Relaxed structures: Pm-3m YMg(110) on Pnma CaZrO3(010)

3 cells of YMg(110) on 2 of CaZrO3(010), with [1-10] along [001]; the film is strained by +3.6% and +1.1% in the plane and −0.4% along its normal. The learned potential PET-MAD placed the film on the substrate, for up to three pairs of terminations. DFT then relaxed up to 6 Å on each side of the interface, with the rest of the substrate held and the rest of the film rigid, and the same atoms of each slab alone.

The interface (20 Ca, 15 Mg, 60 O, 15 Y and 20 Zr atoms), relaxed in r2SCAN+rVV10:
130
Lattice="5.572 0 0 0 11.5311 0 0 0 44.8" pbc="T T F"
O 3.321 2.58 6.688
O 5.037 5.459 6.688
O 3.321 8.345 6.688
O 5.037 11.225 6.688
Ca 2.929 0.346 6.866
Ca 5.432 3.229 6.867
Ca 2.929 6.112 6.866
Ca 5.432 8.995 6.867
O 1.045 1.763 8.207
O 1.741 4.645 8.205
O 1.045 7.529 8.207
O 1.741 10.41 8.205
Zr 0.021 0.01 8.623
Zr 2.767 2.892 8.623
Zr 0.021 5.776 8.623
Zr 2.767 8.657 8.623
O 3.823 1.065 9.046
O 4.538 3.946 9.043
O 3.823 6.83 9.046
O 4.538 9.712 9.043
O 0.596 0.247 10.665
Ca 5.514 2.579 10.671
O 2.19 3.131 10.665
Ca 2.843 5.461 10.671
O 0.596 6.013 10.665
Ca 5.514 8.345 10.671
O 2.19 8.896 10.665
Ca 2.843 11.227 10.671
O 3.882 1.151 12.195
O 4.475 4.034 12.195
O 3.882 6.916 12.195
O 4.475 9.799 12.195
Zr 0 0 12.649
Zr 2.786 2.883 12.649
Zr 0 5.766 12.649
Zr 2.786 8.648 12.649
O 1.096 1.732 13.103
O 1.69 4.615 13.103
O 1.096 7.497 13.103
O 1.69 10.38 13.103
Ca 2.711 0.302 14.649
O 3.383 2.644 14.649
Ca 0.075 3.185 14.649
O 4.975 5.527 14.649
Ca 2.711 6.067 14.649
O 3.383 8.409 14.649
Ca 0.075 8.95 14.649
O 4.975 11.292 14.649
O 1.096 1.732 16.195
O 1.69 4.615 16.195
O 1.096 7.497 16.195
O 1.69 10.38 16.195
Zr 0 0 16.649
Zr 2.786 2.883 16.649
Zr 0 5.766 16.649
Zr 2.786 8.648 16.649
O 3.882 1.151 17.103
O 4.475 4.034 17.103
O 3.882 6.916 17.103
O 4.475 9.799 17.103
O 0.597 0.239 18.648
Ca 5.497 2.581 18.648
O 2.189 3.122 18.648
Ca 2.861 5.464 18.648
O 0.597 6.004 18.648
Ca 5.497 8.346 18.648
O 2.189 8.887 18.648
Ca 2.861 11.229 18.648
O 3.879 1.135 20.204
O 4.466 4.037 20.178
O 3.877 6.924 20.189
O 4.503 9.776 20.201
Zr 5.546 5.772 20.647
Zr 2.786 8.658 20.646
Zr 0.019 11.529 20.633
Zr 2.792 2.877 20.653
O 1.096 7.495 21.045
O 1.717 10.408 21.039
O 1.088 1.74 21.072
O 1.659 4.602 21.096
Ca 0.039 8.898 22.534
Ca 2.782 0.304 22.625
O 3.448 2.657 22.647
Ca 0.096 3.259 22.582
Ca 2.657 6.032 22.632
O 4.947 11.187 22.641
O 4.894 5.545 22.658
O 3.354 8.463 22.674
O 1.191 1.717 23.945
O 1.151 7.345 23.956
O 1.547 10.289 23.953
O 1.532 4.502 24.092
Zr 0.144 0.173 24.483
Zr 2.756 2.929 24.633
Zr 2.544 8.628 24.613
Zr 5.541 5.808 24.691
O 3.861 0.95 24.916
O 4.023 7.229 25.137
O 4.306 4.147 25.214
O 2.979 9.603 26.399
Y 3.769 0.09 27.031
Y 4.168 7.886 27.298
Mg 1.182 9.838 27.441
Y 4.2 4.072 27.461
Mg 1.394 2.19 27.607
Mg 1.288 5.957 27.667
Mg 3.887 2.039 30.045
Mg 3.928 6.013 30.12
Mg 3.89 9.854 30.117
Y 1.115 0.195 30.193
Y 1.124 7.937 30.245
Y 1.144 4.038 30.297
Y 3.931 0.207 32.862
Mg 1.145 2.129 32.862
Y 3.931 4.051 32.862
Mg 1.145 5.973 32.862
Y 3.931 7.895 32.862
Mg 1.145 9.816 32.862
Mg 3.939 2.13 35.474
Mg 3.939 5.973 35.474
Mg 3.939 9.817 35.474
Y 1.148 0.208 35.561
Y 1.148 4.052 35.561
Y 1.148 7.896 35.561
Y 3.935 0.207 38.037
Y 3.935 4.051 38.037
Y 3.935 7.894 38.037
Mg 1.15 2.13 38.216
Mg 1.15 5.974 38.216
Mg 1.15 9.817 38.216

The strained slab of Pm-3m YMg(110) alone (15 Mg and 15 Y atoms), relaxed in r2SCAN+rVV10:
30
Lattice="5.572 0 0 0 11.5311 0 0 0 24" pbc="T T F"
Mg 1.145 2.08 6.639
Mg 1.144 5.928 6.645
Mg 1.145 9.766 6.638
Y 3.929 0.157 6.827
Y 3.928 4.002 6.83
Y 3.927 7.85 6.836
Y 1.134 0.158 9.294
Y 1.136 4.001 9.295
Y 1.133 7.849 9.3
Mg 3.922 2.077 9.399
Mg 3.924 5.923 9.4
Mg 3.924 9.772 9.401
Y 3.918 0.159 12.008
Mg 1.132 2.081 12.008
Y 3.918 4.003 12.008
Mg 1.132 5.924 12.008
Y 3.918 7.846 12.008
Mg 1.132 9.768 12.008
Mg 3.926 2.081 14.621
Mg 3.926 5.925 14.621
Mg 3.926 9.768 14.621
Y 1.135 0.16 14.707
Y 1.135 4.003 14.707
Y 1.135 7.847 14.707
Y 3.922 0.159 17.183
Y 3.922 4.002 17.183
Y 3.922 7.846 17.183
Mg 1.137 2.082 17.362
Mg 1.137 5.925 17.362
Mg 1.137 9.769 17.362

The interface (20 Ca, 15 Mg, 60 O, 15 Y and 20 Zr atoms), relaxed in r2SCAN+rVV10:
130
Lattice="5.572 0 0 0 11.5311 0 0 0 44.8" pbc="T T F"
O 3.847 1.101 6.714
O 4.512 3.982 6.712
O 3.847 6.866 6.714
O 4.512 9.748 6.712
Zr 5.446 0.007 7.137
Zr 2.91 2.891 7.137
Zr 5.446 5.772 7.137
Zr 2.91 8.656 7.137
O 1.19 1.575 7.493
O 1.596 4.459 7.493
O 1.19 7.341 7.493
O 1.596 10.224 7.493
Ca 2.647 0.253 8.932
Ca 0.138 3.136 8.934
Ca 2.647 6.018 8.932
Ca 0.138 8.901 8.934
O 3.409 2.646 9.049
O 4.949 5.529 9.049
O 3.409 8.411 9.049
O 4.949 11.294 9.049
O 1.104 1.714 10.573
O 1.682 4.597 10.573
O 1.104 7.48 10.573
O 1.682 10.362 10.573
Zr 2.782 2.864 11.057
Zr 0.004 5.747 11.058
Zr 2.782 8.63 11.057
Zr 0.004 11.513 11.058
O 3.882 1.151 11.501
O 4.475 4.034 11.501
O 3.882 6.916 11.501
O 4.475 9.799 11.501
O 0.597 0.239 13.046
Ca 5.497 2.581 13.046
O 2.189 3.122 13.046
Ca 2.861 5.464 13.046
O 0.597 6.004 13.046
Ca 5.497 8.346 13.046
O 2.189 8.887 13.046
Ca 2.861 11.229 13.046
O 3.882 1.151 14.592
O 4.475 4.034 14.592
O 3.882 6.916 14.592
O 4.475 9.799 14.592
Zr 0 0 15.046
Zr 2.786 2.883 15.046
Zr 0 5.766 15.046
Zr 2.786 8.648 15.046
O 1.096 1.732 15.5
O 1.69 4.615 15.5
O 1.096 7.497 15.5
O 1.69 10.38 15.5
Ca 2.711 0.302 17.046
O 3.383 2.644 17.046
Ca 0.075 3.185 17.046
O 4.975 5.527 17.046
Ca 2.711 6.067 17.046
O 3.383 8.409 17.046
Ca 0.075 8.95 17.046
O 4.975 11.292 17.046
O 1.096 1.732 18.591
O 1.69 4.615 18.591
O 1.096 7.497 18.591
O 1.69 10.38 18.591
Zr 0 0 19.045
Zr 2.786 2.883 19.045
Zr 0 5.766 19.045
Zr 2.786 8.648 19.045
O 3.882 1.151 19.499
O 4.475 4.034 19.499
O 3.882 6.916 19.499
O 4.475 9.799 19.499
O 0.595 0.221 21.018
Ca 5.508 2.583 21.006
O 2.172 3.155 21.015
Ca 2.83 5.481 21.022
Ca 5.537 8.346 21.009
Ca 2.833 11.212 21.015
O 0.568 6.014 21.065
O 2.23 8.863 21.064
O 3.848 1.132 22.563
O 4.5 3.982 22.593
O 3.856 6.862 22.607
O 4.532 9.761 22.609
Zr 5.527 0.021 23.011
Zr 2.754 2.913 23.035
Zr 5.543 5.774 23.107
Zr 2.87 8.631 23.111
O 1.09 1.71 23.336
O 1.662 4.609 23.475
O 1.681 10.343 23.48
O 1.158 7.449 23.575
Ca 5.435 3.059 24.676
Ca 2.675 0.346 24.842
Ca 0.2 9.104 24.837
Ca 2.702 6.083 24.937
O 4.981 0.008 25.032
O 3.208 2.586 25.029
O 3.608 8.37 25.046
O 4.883 5.306 25.058
Mg 2.271 2.872 27.042
Y 4.971 0.72 27.19
Y 4.978 4.981 27.277
Y 4.109 8.564 27.325
Mg 1.455 7.171 27.803
Mg 1.655 10.309 27.781
Y 2.247 4.851 29.921
Y 2.245 0.995 29.985
Mg 4.993 2.888 29.984
Mg 5.044 10.54 30.033
Mg 5.03 6.782 30.095
Y 2.26 8.68 30.402
Y 4.964 0.98 32.769
Mg 2.178 2.902 32.769
Y 4.964 4.824 32.769
Mg 2.178 6.746 32.769
Y 4.964 8.667 32.769
Mg 2.178 10.589 32.769
Mg 4.971 2.902 35.381
Mg 4.971 6.746 35.381
Mg 4.971 10.59 35.381
Y 2.18 0.981 35.468
Y 2.18 4.825 35.468
Y 2.18 8.668 35.468
Y 4.967 0.98 37.943
Y 4.967 4.823 37.943
Y 4.967 8.667 37.943
Mg 2.182 2.903 38.122
Mg 2.182 6.747 38.122
Mg 2.182 10.59 38.122
